Relaxed point defects in TlDySe2 (R-3m)

Each is one defect in a periodic cell, named by the atoms that it adds and removes. Nearby atoms may have rearranged, and its site needn't be the most stable one. Unless it was free, the lattice is the bulk crystal's, which may come from another functional.

One interstitial H atom (Dy12HSe24Tl12, charge +1), loosely relaxed in r2SCAN+rVV10:
49
Lattice="-8.2526 2.3823 -7.6947 -2.0632 -8.3382 -7.6947 -10.3158 1.1912 7.6947" pbc="T T T"
Dy -10.287 -3.485 -11.647
Se -6.233 -5.968 -9.995
Se -12.346 -2.402 -9.979
Se -8.272 -2.393 -9.967
Se -10.396 -5.967 -9.904
Tl -16.484 -4.743 -7.759
Tl -10.322 -1.189 -7.729
Tl -8.216 -4.728 -7.602
Tl -12.449 -4.734 -7.538
Se -18.557 -3.536 -5.485
Se -12.421 -0.009 -5.476
Se -8.255 0.026 -5.465
Se -8.254 -7.14 -5.438
Se -4.104 -7.143 -5.432
Se -14.45 -3.556 -5.434
Se -10.315 -3.565 -5.446
Se -6.179 -3.558 -5.433
Dy -6.083 1.184 -4.051
Dy -6.176 -5.949 -3.854
Dy -12.382 -2.375 -3.85
Dy -8.253 -2.359 -3.87
Dy -10.392 1.151 -3.943
Dy -14.435 -5.938 -3.837
Dy -10.307 -5.939 -3.84
Dy -16.506 -2.381 -3.835
Dy -4.123 -2.371 -3.848
Dy -14.445 1.199 -3.838
Se -12.382 -4.749 -2.262
Se -8.243 -4.741 -2.277
Se -14.443 -1.189 -2.256
Se -10.308 -1.168 -2.298
Se -2.077 -1.179 -2.261
Se -6.207 -1.097 -2.3
Se -16.505 2.393 -2.256
Se -12.361 2.383 -2.286
H -7.459 1.127 -2.054
Tl -10.315 -3.549 -0.057
Tl -12.339 0.012 -0.092
Tl -12.391 -7.133 -0.031
Tl -14.453 -3.571 -0.018
Tl -6.202 -3.567 -0.024
Tl -16.509 -0.002 -0.041
Tl -4.134 0.022 -0.023
Tl -8.308 -0.103 0.243
Se -12.373 -2.343 2.231
Se -14.379 1.175 2.192
Se -8.259 -2.388 2.281
Se -10.316 1.201 2.273
Dy -10.318 -1.179 3.871
